Relaxed surfaces of Zr9N10In3 (P-3m1)

Miller indices refer to the conventional cell with roughly a = 3.2 Å, c = 33.8 Å. A slab's termination, or an adsorbate's site, needn't be the most stable one. Unless it was free, the lattice is the bulk crystal's, which may come from another functional.

A (0001) slab (3 In, 10 N and 9 Zr atoms), relaxed in r2SCAN with the first 17 atoms held:
22
Lattice="3.237 0 0 -1.6185 2.8033 0 0 0 46.0274" pbc="T T F"
N 0 1.869 12.117
Zr 1.618 0.934 13.507
N 0 1.869 14.924
Zr 0 0 16.161
N 1.618 0.934 17.456
Zr 0 1.869 18.868
N 1.618 0.934 20.282
Zr 0 0 21.549
N 0 1.869 22.817
Zr 1.618 0.934 24.23
N 0 1.869 25.642
Zr 0 0 26.938
N 1.618 0.934 28.175
Zr 0 1.869 29.591
N 1.618 0.934 30.981
Zr 0 0 32.362
N 0 1.869 33.383
In 1.618 0.934 7.503
N 1.618 0.934 9.717
Zr 0 0 10.739
In 0 1.869 35.606
In 0 0 38.506

A (10-11) slab (12 In, 40 N and 36 Zr atoms), relaxed in r2SCAN with the first 33 atoms held:
88
Lattice="3.237 0 0 1.6185 34.072 0 0 0 27.5557" pbc="T T F"
Zr 3.237 2.057 11.67
In 1.618 13.463 11.674
Zr 3.237 28.01 11.938
N 3.237 5.988 11.995
N 3.237 8.785 12.226
Zr 3.237 33.38 12.381
N 1.618 23.903 12.536
Zr 1.618 4.678 12.824
N 1.618 26.7 12.767
In 3.237 19.225 13.088
Zr 1.618 30.632 13.092
Zr 1.618 10.084 13.271
N 3.237 21.433 13.27
N 3.237 0.494 13.416
N 3.237 3.311 13.649
Zr 3.237 25.211 13.582
In 1.618 16.229 13.778
N 3.237 29.147 13.907
Zr 3.237 7.246 13.974
N 3.237 31.963 14.139
N 3.237 11.025 14.286
Zr 1.618 22.374 14.285
Zr 1.618 1.826 14.464
In 3.237 13.233 14.468
Zr 1.618 27.779 14.731
N 1.618 5.757 14.789
N 1.618 8.554 15.019
Zr 1.618 33.149 15.175
N 3.237 23.673 15.33
Zr 3.237 4.448 15.618
N 3.237 26.469 15.561
In 1.618 18.994 15.881
Zr 3.237 30.401 15.885
In 3.237 20.064 6.998
N 3.237 22.094 7.649
Zr 1.618 31.097 7.766
In 1.618 17.35 8.216
N 3.237 29.616 8.331
Zr 3.237 7.604 8.606
N 3.237 32.455 8.566
Zr 1.618 22.813 8.669
N 1.618 6.149 9.188
Zr 1.618 28.347 9.229
N 1.618 8.948 9.396
Zr 1.618 33.552 9.665
N 3.237 24.14 9.841
N 3.237 26.983 9.968
Zr 3.237 4.92 10.128
Zr 3.237 30.872 10.339
In 1.618 19.446 10.4
N 1.618 21.675 10.42
Zr 3.237 10.103 10.513
N 1.618 0.7 10.648
Zr 1.618 25.441 10.725
In 3.237 16.036 10.787
N 1.618 3.554 10.9
N 1.618 29.381 11.104
Zr 1.618 7.435 11.203
N 1.618 32.205 11.334
N 1.618 11.209 11.36
Zr 3.237 22.593 11.461
Zr 3.237 9.878 16.104
N 1.618 0.252 16.222
N 1.618 21.25 16.185
Zr 1.618 25.022 16.352
N 1.618 3.075 16.451
In 3.237 16.237 16.709
N 1.618 28.901 16.656
Zr 1.618 7.02 16.828
N 1.618 31.756 16.908
Zr 3.237 22.353 17.04
N 1.618 10.785 17.136
Zr 3.237 1.585 17.216
In 1.618 13.039 17.382
Zr 3.237 27.536 17.429
N 3.237 5.471 17.587
N 3.237 8.307 17.703
Zr 3.237 32.976 17.89
N 1.618 23.507 18.155
Zr 1.618 4.11 18.326
N 1.618 26.308 18.367
Zr 1.618 9.639 18.891
Zr 3.237 24.85 18.948
N 0 0.002 18.989
N 3.237 2.84 19.225
Zr 1.618 1.36 19.789
N 3.237 10.368 19.89
In 3.237 12.484 20.268

A (01-11) slab (12 In, 40 N and 36 Zr atoms), relaxed in r2SCAN with the first 37 atoms held:
88
Lattice="3.237 0 0 -1.6185 34.072 0 0 0 28.4297" pbc="T T F"
Zr 0 11.237 11.928
N 0 33.193 11.991
N 0 30.377 12.223
Zr 0 5.832 12.375
Zr 0 26.441 12.548
In 1.618 14.54 12.593
Zr 0 0.461 12.818
N 1.618 12.332 12.776
N 0 22.663 12.86
In 0 20.455 13.043
Zr 1.618 8.553 13.088
Zr 1.618 29.163 13.261
N 1.618 4.617 13.412
N 1.618 1.801 13.645
Zr 1.618 23.758 13.708
N 0 10.015 13.904
Zr 0 31.939 13.97
N 0 7.218 14.135
In 1.618 17.613 14.215
N 0 28.007 14.294
Zr 0 3.287 14.46
N 0 25.21 14.525
Zr 1.618 11.468 14.722
N 1.618 33.424 14.785
N 1.618 30.608 15.017
Zr 1.618 6.062 15.168
Zr 1.618 26.672 15.342
In 0 14.77 15.387
Zr 1.618 0.692 15.612
N 0 12.562 15.569
N 1.618 22.894 15.654
In 1.618 20.685 15.836
Zr 0 8.784 15.881
Zr 0 29.394 16.055
N 0 4.848 16.206
N 0 2.032 16.439
Zr 0 23.988 16.501
Zr 1.618 8.04 7.724
N 0 9.502 8.288
N 0 6.699 8.533
Zr 0 31.503 8.643
In 1.618 17.045 8.703
Zr 1.618 10.831 9.193
N 1.618 32.975 9.207
N 1.618 30.139 9.448
In 1.618 20.545 9.469
Zr 1.618 5.629 9.653
N 0 12.051 9.87
In 0 14.325 9.879
N 1.618 22.611 10.034
Zr 1.618 0.164 10.109
Zr 0 8.294 10.311
Zr 0 29.039 10.545
N 0 4.403 10.638
N 0 1.541 10.858
Zr 0 23.493 10.928
N 1.618 9.808 11.069
Zr 1.618 31.716 11.22
N 1.618 6.969 11.315
In 0 17.977 11.337
N 1.618 27.828 11.51
Zr 1.618 3.038 11.609
N 1.618 24.999 11.858
N 1.618 10.218 16.567
Zr 1.618 32.19 16.819
N 1.618 7.396 16.92
N 1.618 28.262 17.113
Zr 1.618 3.51 17.21
In 0 17.288 17.23
N 1.618 25.43 17.356
Zr 0 11.716 17.499
N 0 33.686 17.572
N 0 30.829 17.788
Zr 0 6.185 17.885
Zr 0 26.943 18.118
Zr 0 0.99 18.321
N 1.618 12.588 18.391
N 0 23.208 18.55
In 1.618 14.698 18.715
In 0 20.903 18.666
Zr 1.618 29.604 18.774
N 1.618 5.086 18.982
N 1.618 2.251 19.223
Zr 1.618 24.407 19.229
Zr 0 3.722 19.786
N 0 28.538 19.901
N 0 25.743 20.143
Zr 1.618 27.202 20.706

A (10-10) slab (12 In, 40 N and 36 Zr atoms), relaxed in r2SCAN with the first 44 atoms held:
88
Lattice="3.237 0 0 0 33.9565 0 0 0 27.1476" pbc="T T F"
Zr 1.618 2.681 11.238
N 1.618 6.626 11.238
N 1.618 9.432 11.238
In 1.618 19.907 11.238
N 1.618 22.123 11.238
Zr 1.618 25.914 11.238
N 1.618 29.863 11.238
N 1.618 32.689 11.238
Zr 0 0 12.172
Zr 0 5.389 12.172
Zr 0 10.812 12.172
In 0 16.978 12.172
Zr 0 23.144 12.172
Zr 0 28.568 12.172
N 1.618 1.268 13.107
N 1.618 4.093 13.107
Zr 1.618 8.042 13.107
N 1.618 11.833 13.107
In 1.618 14.049 13.107
N 1.618 24.525 13.107
N 1.618 27.331 13.107
Zr 1.618 31.276 13.107
Zr 0 2.681 14.041
N 0 6.626 14.041
N 0 9.432 14.041
In 0 19.907 14.041
N 0 22.123 14.041
Zr 0 25.914 14.041
N 0 29.863 14.041
N 0 32.689 14.041
Zr 1.618 0 14.975
Zr 1.618 5.389 14.975
Zr 1.618 10.812 14.975
In 1.618 16.978 14.975
Zr 1.618 23.144 14.975
Zr 1.618 28.568 14.975
N 0 1.268 15.91
N 0 4.093 15.91
Zr 0 8.042 15.91
N 0 11.833 15.91
In 0 14.049 15.91
N 0 24.525 15.91
N 0 27.331 15.91
Zr 0 31.276 15.91
Zr 1.618 7.952 7.727
Zr 1.618 31.292 7.766
In 0 20.242 7.953
N 0 6.553 8.423
N 0 9.356 8.405
N 0 22.329 8.428
N 0 29.863 8.452
N 0 32.713 8.451
In 1.618 17.43 9.252
Zr 1.618 10.606 9.43
Zr 1.618 23.125 9.385
Zr 1.618 5.407 9.466
Zr 1.618 28.673 9.454
Zr 1.618 33.895 9.457
N 0 11.745 10.197
In 0 14.06 10.198
N 0 1.241 10.329
N 0 4.108 10.348
Zr 0 7.999 10.33
N 0 27.387 10.315
Zr 0 31.283 10.349
N 0 24.545 10.439
N 1.618 9.411 16.708
Zr 1.618 2.673 16.799
N 1.618 6.57 16.833
Zr 1.618 25.957 16.817
N 1.618 29.849 16.8
N 1.618 32.716 16.818
In 1.618 19.896 16.949
N 1.618 22.212 16.951
Zr 0 0.061 17.691
Zr 0 5.283 17.694
Zr 0 23.35 17.718
Zr 0 28.549 17.681
Zr 0 10.831 17.763
In 0 16.527 17.896
N 1.618 1.244 18.696
N 1.618 4.093 18.695
N 1.618 11.628 18.72
N 1.618 24.6 18.743
N 1.618 27.403 18.725
In 1.618 13.714 19.195
Zr 0 2.665 19.382
Zr 0 26.005 19.421

A (01-12) slab (12 In, 40 N and 36 Zr atoms), relaxed in r2SCAN with the first 48 atoms held:
88
Lattice="3.237 0 0 0 34.4162 0 0 0 29.6056" pbc="T T F"
In 0 20.859 12.021
Zr 0 32.38 12.013
Zr 1.618 3.406 12.061
In 1.618 14.927 12.053
N 1.618 12.741 12.414
Zr 1.618 24.205 12.415
Zr 0 6.23 12.542
N 0 28.488 12.655
N 1.618 33.927 12.704
Zr 1.618 9 13.032
N 0 25.719 13.112
N 1.618 31.139 13.165
Zr 0 0.913 13.42
In 1.618 18.121 13.42
N 1.618 5.104 13.675
N 0 10.524 13.727
Zr 1.618 27.242 13.808
N 1.618 2.316 14.135
N 0 7.755 14.184
Zr 0 30.013 14.298
Zr 1.618 12.038 14.424
N 1.618 23.502 14.426
Zr 0 3.863 14.827
In 0 15.384 14.819
In 1.618 21.316 14.787
Zr 1.618 32.837 14.778
N 0 13.198 15.18
Zr 0 24.662 15.181
Zr 1.618 6.687 15.308
N 1.618 28.945 15.421
N 0 34.383 15.47
Zr 0 9.457 15.798
N 1.618 26.176 15.878
N 0 31.595 15.931
Zr 1.618 1.37 16.186
In 0 18.578 16.186
N 0 5.561 16.441
N 1.618 10.98 16.493
Zr 0 27.699 16.574
N 0 2.773 16.901
N 1.618 8.212 16.95
Zr 1.618 30.47 17.064
Zr 0 12.495 17.19
N 0 23.959 17.191
Zr 0 33.294 17.544
Zr 1.618 4.319 17.593
In 1.618 15.84 17.585
In 0 21.772 17.552
Zr 1.618 8.043 7.735
N 0 9.548 8.171
N 0 6.777 8.648
Zr 1.618 10.947 8.966
In 0 14.517 9.228
N 0 12.212 9.543
Zr 1.618 31.964 9.492
Zr 1.618 5.804 9.855
N 0 33.482 9.933
Zr 0 8.517 10.291
N 0 30.663 10.413
In 0 18.148 10.595
Zr 1.618 0.401 10.748
N 0 4.67 10.949
N 1.618 10.095 10.922
N 0 1.831 11.398
N 1.618 7.276 11.395
Zr 0 11.656 11.629
Zr 1.618 29.645 11.611
N 0 23.04 11.803
N 1.618 13.659 17.802
Zr 0 7.055 17.995
Zr 1.618 25.044 17.977
N 1.618 0.452 18.208
N 0 29.423 18.21
N 0 26.604 18.684
N 1.618 32.03 18.656
Zr 0 1.883 18.857
In 1.618 18.552 19.011
N 1.618 6.036 19.193
Zr 1.618 28.183 19.315
N 1.618 3.218 19.672
Zr 0 30.895 19.75
Zr 0 4.736 20.114
N 1.618 24.487 20.063
In 1.618 22.182 20.378
Zr 0 25.753 20.639
N 1.618 29.922 20.957
N 1.618 27.151 21.434
Zr 0 28.657 21.871

A (10-12) slab (12 In, 40 N and 36 Zr atoms), relaxed in r2SCAN with the first 48 atoms held:
88
Lattice="3.237 0 0 0 34.4162 0 0 0 29.7188" pbc="T T F"
N 0 34.145 11.839
N 1.618 28.703 11.888
N 0 2.516 12.299
N 1.618 31.491 12.348
Zr 1.618 9.298 12.472
Zr 0 27.273 12.599
Zr 0 6.413 12.943
N 1.618 23.131 12.862
Zr 1.618 0.97 12.991
In 0 18.424 13.032
N 1.618 25.9 13.319
N 0 20.61 13.393
In 1.618 15.381 13.476
Zr 0 32.59 13.476
N 1.618 4.863 13.634
N 0 10.153 13.56
In 0 12.339 13.921
Zr 0 24.35 14.01
Zr 1.618 29.792 13.962
N 1.618 7.632 14.091
Zr 0 3.49 14.354
Zr 1.618 21.465 14.481
N 1.618 33.688 14.605
N 0 28.247 14.654
N 1.618 2.06 15.065
N 0 31.034 15.114
Zr 0 8.841 15.238
Zr 1.618 26.816 15.364
N 0 22.675 15.628
Zr 1.618 5.956 15.709
Zr 0 0.514 15.757
In 1.618 17.967 15.798
N 0 25.444 16.085
In 0 14.925 16.242
N 1.618 20.153 16.158
Zr 1.618 32.133 16.242
N 1.618 9.697 16.326
N 0 4.406 16.4
In 1.618 11.883 16.687
Zr 0 29.336 16.728
Zr 1.618 23.894 16.776
N 0 7.175 16.857
Zr 1.618 3.033 17.12
Zr 0 21.008 17.247
N 1.618 27.79 17.419
N 0 33.231 17.371
N 0 1.603 17.831
N 1.618 30.578 17.88
In 0 19.821 7.073
N 0 21.834 7.818
Zr 1.618 30.688 8.696
Zr 1.618 22.422 8.909
N 0 29.17 9.136
N 0 31.978 9.606
In 1.618 18.957 9.888
Zr 1.618 27.832 9.929
N 0 23.608 10.215
Zr 1.618 6.84 10.421
N 1.618 21.092 10.543
N 0 26.418 10.556
In 0 16.25 10.735
N 0 5.327 10.849
Zr 1.618 32.986 10.791
Zr 1.618 24.817 11.193
Zr 0 30.255 11.243
N 0 8.159 11.316
Zr 1.618 3.982 11.679
Zr 0 21.898 11.674
Zr 1.618 8.408 18.045
Zr 0 26.324 18.04
N 1.618 22.148 18.403
Zr 1.618 0.051 18.476
Zr 0 5.489 18.526
N 1.618 24.979 18.87
Zr 0 31.736 18.928
In 1.618 14.057 18.984
N 1.618 3.889 19.163
N 0 9.215 19.175
Zr 0 23.466 19.298
N 1.618 6.698 19.504
Zr 0 2.474 19.79
In 0 11.349 19.83
N 1.618 32.745 20.112
N 1.618 1.136 20.583
Zr 0 7.885 20.81
Zr 0 34.034 21.022
N 1.618 8.473 21.9
In 1.618 10.485 22.645

A (01-13) slab (12 In, 40 N and 36 Zr atoms), relaxed in r2SCAN with the first 53 atoms held:
88
Lattice="3.237 0 0 -1.6185 34.9824 0 0 0 30.6581" pbc="T T F"
N 0 2.129 11.85
N 1.618 13.059 12.031
Zr 1.618 3.725 12.417
Zr 0 30.426 12.543
In 1.618 18.502 12.608
Zr 0 6.578 12.673
Zr 1.618 33.279 12.799
Zr 1.618 9.379 12.942
N 1.618 23.945 13.185
N 0 34.875 13.366
N 0 10.952 13.515
In 1.618 21.795 13.718
N 1.618 29.45 13.747
Zr 0 25.161 13.847
N 1.618 5.546 13.892
Zr 0 1.348 13.969
N 0 32.132 14.046
Zr 1.618 12.517 14.09
N 0 8.228 14.19
In 0 15.884 14.219
N 1.618 26.726 14.422
N 1.618 2.803 14.571
N 0 13.733 14.752
Zr 0 28.299 14.995
Zr 0 4.399 15.138
In 0 19.176 15.329
Zr 1.618 31.1 15.264
Zr 1.618 7.252 15.394
Zr 0 33.953 15.52
Zr 0 10.053 15.663
N 0 24.619 15.906
N 0 0.567 16.087
N 1.618 11.626 16.236
In 0 22.468 16.439
N 0 30.124 16.468
N 0 6.22 16.613
Zr 1.618 25.835 16.568
Zr 1.618 2.022 16.69
Zr 0 13.191 16.811
N 1.618 32.806 16.767
N 1.618 8.902 16.911
In 1.618 16.557 16.94
N 0 27.399 17.143
N 0 3.477 17.292
N 1.618 14.407 17.473
Zr 1.618 28.973 17.716
Zr 1.618 5.073 17.859
Zr 0 31.774 17.985
Zr 0 7.926 18.115
In 1.618 19.85 18.05
Zr 1.618 34.627 18.241
N 1.618 25.293 18.627
N 1.618 1.241 18.808
Zr 1.618 7.991 7.733
N 0 9.529 8.048
In 0 14.472 8.635
Zr 1.618 10.965 8.729
N 0 6.808 8.753
N 0 12.29 9.203
In 0 17.423 9.778
Zr 1.618 5.936 10.029
Zr 0 8.675 10.248
Zr 0 32.653 10.322
N 1.618 34.207 10.641
N 1.618 10.299 10.753
N 0 4.903 11.21
Zr 1.618 0.632 11.343
Zr 0 11.9 11.331
N 1.618 31.402 11.313
N 1.618 7.53 11.446
In 1.618 15.234 11.55
In 1.618 23.079 19.203
N 1.618 30.821 19.21
Zr 0 2.738 19.315
N 1.618 6.95 19.345
Zr 0 26.43 19.322
N 0 33.449 19.447
N 1.618 28.052 19.904
N 1.618 4.145 20.016
Zr 0 5.7 20.336
Zr 0 29.676 20.409
Zr 1.618 32.411 20.629
N 0 26.058 21.45
Zr 1.618 27.37 21.922
N 0 31.541 21.909
In 0 23.83 21.968
N 0 28.818 22.605
Zr 1.618 30.354 22.922
